Relaxed structures from a DFT study of iPrOH adsorbed on bare C54-TiSi2(001)

They can include metastable forms and reference structures, such as a clean host or a free molecule. Learned potentials proposed many of the starting structures, and made any amorphous part.

A slab (C3H8OSi64Ti32), relaxed in r2SCAN+rVV10 with the first 48 atoms held:
108
Lattice="12.5473 0 0 -1.763 12.492 0 0 0 27" pbc="T T F"
Si 4.962 0.254 5
Ti 2.242 0.781 5
Si 12.07 1.307 5
Si 9.447 1.816 5
Ti 6.727 2.342 5
Si 4.008 2.869 5
Si 1.384 3.377 5
Ti 11.212 3.904 5
Si 8.493 4.43 5
Si 5.869 4.939 5
Ti 3.15 5.465 5
Si 0.43 5.992 5
Si 10.354 6.5 5
Ti 7.635 7.027 5
Si 4.915 7.553 5
Si 2.292 8.062 5
Ti -0.428 8.588 5
Si 9.4 9.115 5
Si 6.776 9.623 5
Ti 4.057 10.15 5
Si 1.337 10.676 5
Si -1.286 11.184 5
Ti 8.542 11.711 5
Si 5.822 12.238 5
Ti 0 0 7.127
Si 9.828 0.527 7.127
Si 7.204 1.035 7.127
Ti 4.485 1.562 7.127
Si 1.765 2.088 7.127
Si 11.689 2.596 7.127
Ti 8.97 3.123 7.127
Si 6.25 3.65 7.127
Si 3.627 4.158 7.127
Ti 0.907 4.684 7.127
Si 10.735 5.211 7.127
Si 8.112 5.719 7.127
Ti 5.392 6.246 7.127
Si 2.673 6.773 7.127
Si 0.049 7.281 7.127
Ti 9.877 7.808 7.127
Si 7.157 8.334 7.127
Si 4.534 8.842 7.127
Ti 1.815 9.369 7.127
Si -0.905 9.896 7.127
Si 9.019 10.404 7.127
Ti 6.299 10.931 7.127
Si 3.58 11.457 7.127
Si 0.956 11.965 7.127
Ti 6.277 0.001 9.248
Ti -0.878 6.246 9.246
Ti 8.087 9.367 9.248
Si 3.535 0.579 9.29
Si 0.905 1.084 9.276
Ti 10.756 1.561 9.344
Si 8.064 2.054 9.261
Si 5.431 2.543 9.287
Ti 2.697 3.122 9.251
Si -0.031 3.686 9.324
Si 9.89 4.189 9.258
Ti 7.182 4.686 9.348
Si 4.483 5.183 9.259
Si 1.852 5.665 9.293
Si 8.935 6.823 9.29
Si 6.3 7.318 9.262
Ti 3.603 7.809 9.349
Si 0.904 8.305 9.266
Si 10.823 8.789 9.286
Si 5.353 9.947 9.29
Si 2.723 10.441 9.263
Ti 0.026 10.929 9.334
Si 9.883 11.421 9.258
Si 7.246 11.912 9.29
Si 11.257 0.023 11.382
Ti 8.595 0.731 11.382
Si 10.218 3.074 11.378
Si 7.705 3.163 11.398
Ti 5.048 3.87 11.381
Ti 9.343 5.509 11.388
Si 6.66 6.214 11.396
Si 4.143 6.291 11.394
Ti 1.442 6.981 11.389
Ti 5.76 8.641 11.388
Si 3.07 9.332 11.396
Si 0.555 9.429 11.401
Ti 10.415 10.098 11.389
Ti 2.175 11.761 11.394
Si -0.516 12.405 11.374
Si 5.848 1.178 11.471
Si 3.177 1.943 11.454
Ti 0.391 2.376 11.509
Si 2.302 4.327 11.464
Si -0.476 5.095 11.476
Si 11.236 7.454 11.452
Si 8.509 8.18 11.467
Si 7.681 10.539 11.476
Si 4.91 11.313 11.474
O 0.371 2.429 13.626
H 1.16 2.832 14.01
H 11.229 1.441 14.081
H 0.607 0.031 14.711
C 12.05 1.876 14.659
H 11.041 3.758 14.918
C 0.247 0.793 15.405
C 11.539 3.003 15.527
H 1.104 1.211 15.943
H 12.137 0.319 16.136
H -0.186 3.477 16.071
H 10.827 2.619 16.26

A slab (C3H8OSi64Ti32), relaxed in r2SCAN+rVV10 with the first 48 atoms held:
108
Lattice="12.5473 0 0 -1.763 12.492 0 0 0 27" pbc="T T F"
Si 4.962 0.254 5
Ti 2.242 0.781 5
Si 12.07 1.307 5
Si 9.447 1.816 5
Ti 6.727 2.342 5
Si 4.008 2.869 5
Si 1.384 3.377 5
Ti 11.212 3.904 5
Si 8.493 4.43 5
Si 5.869 4.939 5
Ti 3.15 5.465 5
Si 0.43 5.992 5
Si 10.354 6.5 5
Ti 7.635 7.027 5
Si 4.915 7.553 5
Si 2.292 8.062 5
Ti -0.428 8.588 5
Si 9.4 9.115 5
Si 6.776 9.623 5
Ti 4.057 10.15 5
Si 1.337 10.676 5
Si -1.286 11.184 5
Ti 8.542 11.711 5
Si 5.822 12.238 5
Ti 0 0 7.127
Si 9.828 0.527 7.127
Si 7.204 1.035 7.127
Ti 4.485 1.562 7.127
Si 1.765 2.088 7.127
Si 11.689 2.596 7.127
Ti 8.97 3.123 7.127
Si 6.25 3.65 7.127
Si 3.627 4.158 7.127
Ti 0.907 4.684 7.127
Si 10.735 5.211 7.127
Si 8.112 5.719 7.127
Ti 5.392 6.246 7.127
Si 2.673 6.773 7.127
Si 0.049 7.281 7.127
Ti 9.877 7.808 7.127
Si 7.157 8.334 7.127
Si 4.534 8.842 7.127
Ti 1.815 9.369 7.127
Si -0.905 9.896 7.127
Si 9.019 10.404 7.127
Ti 6.299 10.931 7.127
Si 3.58 11.457 7.127
Si 0.956 11.965 7.127
Ti 6.277 0.001 9.248
Ti -0.879 6.247 9.246
Ti 8.086 9.368 9.248
Si 3.534 0.58 9.291
Si 0.905 1.084 9.276
Ti 10.755 1.562 9.345
Si 8.064 2.055 9.261
Si 5.431 2.543 9.287
Ti 2.697 3.122 9.251
Si -0.031 3.686 9.324
Si 9.889 4.191 9.256
Ti 7.181 4.686 9.348
Si 4.483 5.183 9.259
Si 1.851 5.666 9.292
Si 8.934 6.825 9.289
Si 6.3 7.319 9.261
Ti 3.603 7.809 9.349
Si 0.904 8.305 9.265
Si 10.823 8.791 9.287
Si 5.353 9.948 9.29
Si 2.723 10.441 9.263
Ti 0.025 10.93 9.335
Si 9.882 11.425 9.261
Si 7.245 11.913 9.289
Si 11.259 0.027 11.388
Ti 8.595 0.732 11.382
Si 10.217 3.076 11.373
Si 7.704 3.163 11.399
Ti 5.048 3.87 11.381
Ti 9.341 5.511 11.387
Si 6.66 6.215 11.396
Si 4.143 6.292 11.395
Ti 1.442 6.981 11.389
Ti 5.76 8.642 11.388
Si 3.069 9.333 11.396
Si 0.554 9.428 11.4
Ti 10.415 10.1 11.39
Ti 2.174 11.761 11.395
Si -0.517 12.408 11.375
Si 5.847 1.179 11.471
Si 3.17 1.944 11.456
Ti 0.39 2.379 11.511
Si 2.306 4.329 11.463
Si -0.475 5.094 11.471
Si 11.235 7.455 11.452
Si 8.509 8.183 11.468
Si 7.681 10.542 11.475
Si 4.91 11.313 11.473
O 0.378 2.442 13.631
H 1.143 2.908 13.992
H 11.06 1.842 14.082
H 11.247 4.26 14.568
C 11.913 2.215 14.657
H 0.12 0.242 15.061
C 11.566 3.531 15.315
C -0.137 1.15 15.608
H -0.118 3.934 15.852
H 10.759 3.389 16.035
H 0.748 1.497 16.149
H 11.638 0.91 16.34

A slab (C3H8OSi64Ti32), relaxed in r2SCAN+rVV10 with the first 48 atoms held:
108
Lattice="12.5473 0 0 -1.763 12.492 0 0 0 27" pbc="T T F"
Si 4.962 0.254 5
Ti 2.242 0.781 5
Si 12.07 1.307 5
Si 9.447 1.816 5
Ti 6.727 2.342 5
Si 4.008 2.869 5
Si 1.384 3.377 5
Ti 11.212 3.904 5
Si 8.493 4.43 5
Si 5.869 4.939 5
Ti 3.15 5.465 5
Si 0.43 5.992 5
Si 10.354 6.5 5
Ti 7.635 7.027 5
Si 4.915 7.553 5
Si 2.292 8.062 5
Ti -0.428 8.588 5
Si 9.4 9.115 5
Si 6.776 9.623 5
Ti 4.057 10.15 5
Si 1.337 10.676 5
Si -1.286 11.184 5
Ti 8.542 11.711 5
Si 5.822 12.238 5
Ti 0 0 7.127
Si 9.828 0.527 7.127
Si 7.204 1.035 7.127
Ti 4.485 1.562 7.127
Si 1.765 2.088 7.127
Si 11.689 2.596 7.127
Ti 8.97 3.123 7.127
Si 6.25 3.65 7.127
Si 3.627 4.158 7.127
Ti 0.907 4.684 7.127
Si 10.735 5.211 7.127
Si 8.112 5.719 7.127
Ti 5.392 6.246 7.127
Si 2.673 6.773 7.127
Si 0.049 7.281 7.127
Ti 9.877 7.808 7.127
Si 7.157 8.334 7.127
Si 4.534 8.842 7.127
Ti 1.815 9.369 7.127
Si -0.905 9.896 7.127
Si 9.019 10.404 7.127
Ti 6.299 10.931 7.127
Si 3.58 11.457 7.127
Si 0.956 11.965 7.127
Ti 6.271 0.002 9.249
Ti 2.692 3.123 9.243
Ti 11.661 6.246 9.248
Ti 8.091 9.372 9.247
Si 3.539 0.579 9.295
Si 0.91 1.061 9.259
Ti 10.76 1.561 9.347
Si 8.053 2.052 9.253
Si 5.422 2.559 9.32
Si -0.037 3.704 9.287
Si 9.873 4.19 9.26
Si 4.486 5.163 9.283
Si 1.856 5.67 9.288
Si 8.933 6.827 9.287
Si 6.29 7.324 9.256
Ti 3.604 7.807 9.337
Si 0.906 8.298 9.263
Si 10.825 8.791 9.289
Si 5.354 9.951 9.289
Si 2.726 10.434 9.265
Ti 0.027 10.929 9.346
Si 9.877 11.42 9.261
Si 7.243 11.914 9.291
Ti 7.184 4.684 9.355
Si 11.281 0.034 11.394
Ti 8.602 0.735 11.389
Ti 0.344 2.374 11.379
Si 10.257 3.091 11.401
Si 7.749 3.164 11.365
Si 2.203 4.311 11.437
Ti 9.349 5.517 11.377
Si 6.693 6.244 11.376
Si 4.15 6.336 11.389
Ti 1.451 6.978 11.396
Ti 5.767 8.646 11.393
Si 3.078 9.307 11.397
Si 0.564 9.411 11.396
Ti 10.424 10.101 11.389
Ti 2.186 11.751 11.391
Si -0.51 12.444 11.395
Si 5.869 1.167 11.473
Si 3.085 1.914 11.453
Ti 4.981 3.855 11.498
Si -0.459 5.072 11.474
Si 11.267 7.429 11.47
Si 8.513 8.202 11.474
Si 7.674 10.556 11.47
Si 4.936 11.299 11.462
O 5.218 4.014 13.604
H 5.153 4.918 13.94
H 5.102 2.09 14.181
C 5.101 3.052 14.699
H 2.958 3.203 14.707
H 7.232 3.035 14.999
C 3.787 3.268 15.413
C 6.321 3.175 15.583
H 3.765 4.248 15.898
H 6.356 4.158 16.061
H 3.651 2.508 16.184
H 6.292 2.419 16.369

A slab (C3H8OSi64Ti32), relaxed in r2SCAN+rVV10 with the first 48 atoms held:
108
Lattice="12.5473 0 0 -1.763 12.492 0 0 0 27" pbc="T T F"
Si 4.962 0.254 5
Ti 2.242 0.781 5
Si 12.07 1.307 5
Si 9.447 1.816 5
Ti 6.727 2.342 5
Si 4.008 2.869 5
Si 1.384 3.377 5
Ti 11.212 3.904 5
Si 8.493 4.43 5
Si 5.869 4.939 5
Ti 3.15 5.465 5
Si 0.43 5.992 5
Si 10.354 6.5 5
Ti 7.635 7.027 5
Si 4.915 7.553 5
Si 2.292 8.062 5
Ti -0.428 8.588 5
Si 9.4 9.115 5
Si 6.776 9.623 5
Ti 4.057 10.15 5
Si 1.337 10.676 5
Si -1.286 11.184 5
Ti 8.542 11.711 5
Si 5.822 12.238 5
Ti 0 0 7.127
Si 9.828 0.527 7.127
Si 7.204 1.035 7.127
Ti 4.485 1.562 7.127
Si 1.765 2.088 7.127
Si 11.689 2.596 7.127
Ti 8.97 3.123 7.127
Si 6.25 3.65 7.127
Si 3.627 4.158 7.127
Ti 0.907 4.684 7.127
Si 10.735 5.211 7.127
Si 8.112 5.719 7.127
Ti 5.392 6.246 7.127
Si 2.673 6.773 7.127
Si 0.049 7.281 7.127
Ti 9.877 7.808 7.127
Si 7.157 8.334 7.127
Si 4.534 8.842 7.127
Ti 1.815 9.369 7.127
Si -0.905 9.896 7.127
Si 9.019 10.404 7.127
Ti 6.299 10.931 7.127
Si 3.58 11.457 7.127
Si 0.956 11.965 7.127
Ti 6.279 0 9.248
Ti 2.7 3.123 9.243
Ti -0.878 6.244 9.249
Ti 8.086 9.367 9.247
Si 3.537 0.576 9.288
Si 0.905 1.085 9.281
Si 8.066 2.055 9.259
Si 5.43 2.542 9.287
Si -0.03 3.687 9.321
Si 9.888 4.194 9.253
Ti 7.18 4.685 9.347
Si 4.482 5.185 9.259
Si 1.853 5.667 9.293
Si 8.934 6.823 9.291
Si 6.3 7.318 9.261
Ti 3.602 7.809 9.347
Si 0.903 8.304 9.265
Si 10.823 8.788 9.289
Si 5.353 9.947 9.289
Si 2.724 10.44 9.263
Ti 0.025 10.93 9.336
Si 9.884 11.419 9.259
Si 7.245 11.911 9.288
Ti 10.755 1.563 9.353
Si 11.255 0.013 11.385
Ti 8.594 0.731 11.379
Si 3.185 1.936 11.437
Si 10.194 3.08 11.365
Si 7.684 3.156 11.4
Ti 5.047 3.871 11.379
Si 2.309 4.333 11.45
Ti 9.34 5.51 11.39
Si 6.66 6.213 11.395
Si 4.142 6.294 11.396
Ti 1.444 6.987 11.389
Ti 5.754 8.638 11.389
Si 3.066 9.328 11.396
Si 0.552 9.432 11.398
Ti 10.411 10.094 11.393
Ti 2.179 11.76 11.396
Si -0.513 12.405 11.384
Si 5.853 1.173 11.475
Ti 0.412 2.389 11.502
Si -0.475 5.08 11.477
Si 11.239 7.443 11.46
Si 8.504 8.184 11.471
Si 7.667 10.54 11.472
Si 4.912 11.309 11.471
O 0.203 2.264 13.613
H 0.064 1.369 13.949
H 0.859 4.08 14.175
H 2.596 2.414 14.723
C 0.582 3.165 14.703
H 11.092 3.791 14.984
C 1.778 2.589 15.424
C 11.921 3.405 15.578
H 1.52 1.644 15.912
H 11.604 2.48 16.068
H 2.12 3.281 16.195
H -0.386 4.133 16.355

A slab (C3H8OSi64Ti32), relaxed in rev-vdW-DF2 with the first 48 atoms held:
108
Lattice="12.6175 0 0 -1.7729 12.5619 0 0 0 27.1512" pbc="T T F"
Si 4.99 0.255 5.028
Ti 2.255 0.785 5.028
Si 12.138 1.314 5.028
Si 9.5 1.826 5.028
Ti 6.765 2.355 5.028
Si 4.03 2.885 5.028
Si 1.392 3.396 5.028
Ti 11.275 3.926 5.028
Si 8.541 4.455 5.028
Si 5.902 4.967 5.028
Ti 3.168 5.496 5.028
Si 0.432 6.026 5.028
Si 10.412 6.536 5.028
Ti 7.678 7.066 5.028
Si 4.942 7.595 5.028
Si 2.305 8.107 5.028
Ti -0.43 8.636 5.028
Si 9.453 9.166 5.028
Si 6.814 9.677 5.028
Ti 4.08 10.207 5.028
Si 1.344 10.736 5.028
Si -1.293 11.247 5.028
Ti 8.59 11.777 5.028
Si 5.855 12.306 5.028
Ti 0 0 7.167
Si 9.883 0.53 7.167
Si 7.244 1.041 7.167
Ti 4.51 1.571 7.167
Si 1.775 2.1 7.167
Si 11.755 2.611 7.167
Ti 9.02 3.141 7.167
Si 6.285 3.67 7.167
Si 3.647 4.181 7.167
Ti 0.912 4.71 7.167
Si 10.795 5.24 7.167
Si 8.157 5.751 7.167
Ti 5.422 6.281 7.167
Si 2.688 6.811 7.167
Si 0.049 7.322 7.167
Ti 9.932 7.852 7.167
Si 7.197 8.381 7.167
Si 4.559 8.892 7.167
Ti 1.825 9.421 7.167
Si -0.91 9.951 7.167
Si 9.069 10.462 7.167
Ti 6.334 10.992 7.167
Si 3.6 11.521 7.167
Si 0.961 12.032 7.167
Ti 6.313 0 9.3
Si 3.561 0.577 9.339
Si 0.907 1.083 9.33
Si 8.113 2.073 9.313
Si 5.455 2.56 9.336
Ti 2.712 3.139 9.305
Si 9.94 4.207 9.31
Si 4.512 5.218 9.311
Si 1.853 5.701 9.342
Ti -0.884 6.283 9.297
Si 8.99 6.859 9.339
Si 6.332 7.352 9.314
Si 0.913 8.358 9.318
Si 10.876 8.843 9.336
Ti 8.132 9.421 9.3
Si 5.389 10 9.339
Si 2.735 10.493 9.316
Si 9.942 11.493 9.311
Si 7.279 11.982 9.339
Ti 10.816 1.571 9.387
Si -0.024 3.705 9.376
Ti 7.221 4.712 9.392
Ti 3.623 7.852 9.393
Ti 0.026 10.99 9.377
Si 11.316 0.046 11.448
Ti 8.637 0.745 11.436
Si 10.284 3.073 11.442
Ti 5.064 3.895 11.434
Ti 9.404 5.535 11.441
Ti 1.44 7.029 11.443
Ti 5.799 8.681 11.442
Ti 10.464 10.164 11.443
Ti 2.2 11.819 11.449
Si -0.505 12.455 11.443
Si 5.873 1.194 11.533
Si 3.206 1.934 11.514
Si 7.742 3.203 11.463
Si 2.293 4.364 11.524
Si -0.47 5.122 11.54
Si 6.703 6.228 11.462
Si 4.155 6.342 11.46
Si 11.285 7.507 11.516
Si 8.572 8.216 11.529
Si 3.092 9.362 11.462
Si 0.549 9.504 11.466
Si 7.702 10.613 11.535
Si 4.96 11.367 11.535
Ti 0.4 2.382 11.56
O 0.392 2.441 13.683
H 11.303 1.456 14.122
H 1.152 2.914 14.073
C 12.098 1.938 14.716
H 11.05 3.826 14.814
H 0.605 0.103 14.919
C 11.531 3.109 15.494
C 0.204 0.903 15.556
H 1.035 1.362 16.114
H -0.293 3.63 16.053
H 10.783 2.755 16.218
H 12.129 0.457 16.285

A slab (C3H8OSi64Ti32), relaxed in vdW-DF2 with the first 48 atoms held:
108
Lattice="12.8861 0 0 -1.8106 12.8293 0 0 0 27.729" pbc="T T F"
Si 5.096 0.261 5.135
Ti 2.303 0.802 5.135
Si 12.396 1.342 5.135
Si 9.702 1.865 5.135
Ti 6.909 2.405 5.135
Si 4.116 2.946 5.135
Si 1.421 3.468 5.135
Ti 11.515 4.009 5.135
Si 8.722 4.55 5.135
Si 6.028 5.072 5.135
Ti 3.235 5.613 5.135
Si 0.442 6.154 5.135
Si 10.634 6.676 5.135
Ti 7.841 7.217 5.135
Si 5.048 7.757 5.135
Si 2.354 8.28 5.135
Ti -0.44 8.82 5.135
Si 9.654 9.361 5.135
Si 6.959 9.883 5.135
Ti 4.166 10.424 5.135
Si 1.373 10.964 5.135
Si -1.321 11.486 5.135
Ti 8.773 12.027 5.135
Si 5.979 12.568 5.135
Ti 0 0 7.319
Si 10.093 0.541 7.319
Si 7.399 1.063 7.319
Ti 4.606 1.604 7.319
Si 1.813 2.144 7.319
Si 12.005 2.666 7.319
Ti 9.212 3.207 7.319
Si 6.419 3.749 7.319
Si 3.725 4.27 7.319
Ti 0.931 4.811 7.319
Si 11.025 5.352 7.319
Si 8.331 5.873 7.319
Ti 5.538 6.415 7.319
Si 2.745 6.956 7.319
Si 0.05 7.478 7.319
Ti 10.144 8.019 7.319
Si 7.35 8.559 7.319
Si 4.656 9.081 7.319
Ti 1.864 9.622 7.319
Si -0.929 10.163 7.319
Si 9.262 10.685 7.319
Ti 6.469 11.226 7.319
Si 3.677 11.766 7.319
Si 0.982 12.288 7.319
Si 10.005 4.327 9.444
Si 4.673 5.303 9.428
Si 2.725 10.739 9.435
Si 3.61 0.632 9.471
Ti 11.04 1.611 9.511
Si 8.283 2.204 9.54
Si 5.598 2.578 9.474
Si 0.158 3.7 9.516
Si 1.755 5.913 9.487
Si 9.12 7.03 9.514
Si 6.48 7.44 9.532
Ti 3.695 8.021 9.537
Si 0.918 8.597 9.532
Si 11.169 9.009 9.515
Si 5.642 10.136 9.49
Si 10.26 11.722 9.458
Si 7.284 12.332 9.489
Si 0.911 1.031 9.569
Ti 2.783 3.237 9.562
Ti 7.335 4.829 9.586
Ti 11.97 6.366 9.588
Ti 8.312 9.655 9.582
Ti 0.067 11.2 9.565
Ti 4.627 12.793 9.586
Si 11.4 3.741 11.281
Si 3.973 10.11 11.447
Si 8.936 12.375 11.366
Si 3.488 6.006 11.45
Ti 8.526 0.787 11.632
Ti 5.136 3.942 11.561
Ti 9.615 5.671 11.615
Ti 1.203 7.145 11.636
Ti 6.205 8.888 11.636
Ti 10.659 10.371 11.608
Ti 2.244 12.113 11.575
Si 5.824 1.459 11.72
Si 3.353 1.778 11.687
Si 8.166 3.4 11.719
Si -0.679 12.569 11.674
Ti 0.633 2.347 11.792
Si 6.199 6.311 11.756
Si 11.385 7.895 11.756
Si 8.906 8.152 11.757
Si 1.283 9.716 11.761
Si 2.636 3.919 12.453
Si 8.208 10.291 12.537
Si 12.068 5.774 12.56
Si 4.736 12.19 12.565
O 0.167 2.249 13.922
H 11.679 0.743 13.974
H 10.475 2.855 14.489
H 0.535 2.968 14.465
C 12.089 1.421 14.723
H 0.767 0.037 15.295
C 10.991 2.319 15.287
C -0.011 0.635 15.771
H 10.258 1.71 15.822
H 11.403 3.048 15.992
H 10.393 12.794 16.311
H 0.454 1.31 16.496

A slab (C3H8OSi64Ti32), relaxed in optB88-vdW with the first 48 atoms held:
108
Lattice="12.6778 0 0 -1.7814 12.6219 0 0 0 27.2808" pbc="T T F"
Si 5.014 0.257 5.052
Ti 2.265 0.789 5.052
Si 12.195 1.321 5.052
Si 9.545 1.835 5.052
Ti 6.797 2.366 5.052
Si 4.05 2.899 5.052
Si 1.398 3.412 5.052
Ti 11.329 3.945 5.052
Si 8.581 4.476 5.052
Si 5.93 4.99 5.052
Ti 3.183 5.522 5.052
Si 0.434 6.054 5.052
Si 10.462 6.568 5.052
Ti 7.714 7.1 5.052
Si 4.966 7.632 5.052
Si 2.316 8.146 5.052
Ti -0.433 8.677 5.052
Si 9.498 9.21 5.052
Si 6.847 9.723 5.052
Ti 4.099 10.256 5.052
Si 1.351 10.787 5.052
Si -1.299 11.3 5.052
Ti 8.631 11.833 5.052
Si 5.883 12.365 5.052
Ti 0 0 7.201
Si 9.93 0.532 7.201
Si 7.279 1.046 7.201
Ti 4.532 1.578 7.201
Si 1.783 2.11 7.201
Si 11.811 2.623 7.201
Ti 9.063 3.156 7.201
Si 6.315 3.688 7.201
Si 3.665 4.201 7.201
Ti 0.916 4.733 7.201
Si 10.847 5.265 7.201
Si 8.196 5.779 7.201
Ti 5.448 6.311 7.201
Si 2.701 6.843 7.201
Si 0.049 7.357 7.201
Ti 9.98 7.889 7.201
Si 7.231 8.421 7.201
Si 4.581 8.934 7.201
Ti 1.834 9.466 7.201
Si -0.914 9.999 7.201
Si 9.113 10.512 7.201
Ti 6.364 11.045 7.201
Si 3.617 11.576 7.201
Si 0.966 12.089 7.201
Si 3.573 0.562 9.34
Si 8.126 2.145 9.34
Si 5.461 2.559 9.349
Si 10.022 4.177 9.335
Ti -0.871 6.304 9.315
Si 9.039 6.867 9.345
Si 2.763 10.514 9.331
Si 10.079 11.523 9.343
Si 7.184 12.14 9.326
Ti 4.553 12.62 9.343
Si 0.892 1.085 9.409
Ti 10.88 1.572 9.404
Ti 2.725 3.152 9.361
Si -0.004 3.71 9.407
Ti 7.25 4.749 9.391
Si 4.55 5.219 9.354
Si 1.88 5.74 9.364
Si 6.391 7.372 9.383
Ti 3.667 7.863 9.441
Si 0.93 8.401 9.35
Si 10.938 8.859 9.38
Si 5.437 10.062 9.442
Ti 0.025 11.035 9.426
Ti 8.173 9.481 9.477
Si 8.669 11.991 11.236
Ti 5.097 3.824 11.442
Ti 9.563 5.495 11.441
Ti 2.11 11.805 11.427
Ti 8.401 0.856 11.469
Si 3.218 1.748 11.471
Si 10.354 2.99 11.453
Si 7.844 3.398 11.488
Si 2.244 4.503 11.538
Si -0.438 5.131 11.544
Si 6.778 6.197 11.536
Si 4.187 6.263 11.533
Ti 1.472 7.08 11.462
Ti 5.779 8.664 11.503
Si 3.135 9.432 11.483
Si 0.594 9.533 11.5
Ti 10.539 10.181 11.507
Si -0.739 12.496 11.5
Si 5.692 1.075 11.613
Ti 0.535 2.477 11.62
Si 11.459 7.529 11.568
Si 8.948 7.96 11.56
Si 4.884 11.419 11.679
Si 7.924 9.932 12.268
O 0.306 2.424 13.731
H 11.573 0.97 13.777
H 0.713 3.119 14.276
C 12.086 1.571 14.54
H 10.538 3.081 14.576
H 0.953 0.092 14.823
C 11.095 2.449 15.278
C 0.25 0.676 15.428
H 10.379 1.824 15.826
H 11.607 3.093 16.008
H 10.499 12.601 15.975
H 0.814 1.267 16.162

The free adsorbate (C3H8O), relaxed in optB88-vdW:
12
C3H8O
C -0.064 1.383 -0.13
C 0.308 -0.077 -0.329
C -0.711 -1.029 0.288
O 1.607 -0.245 0.275
H -0.142 1.608 0.94
H 0.699 2.036 -0.565
H -1.026 1.603 -0.606
H 0.385 -0.283 -1.412
H -0.407 -2.075 0.148
H -0.805 -0.838 1.363
H -1.695 -0.903 -0.179
H 1.852 -1.18 0.207
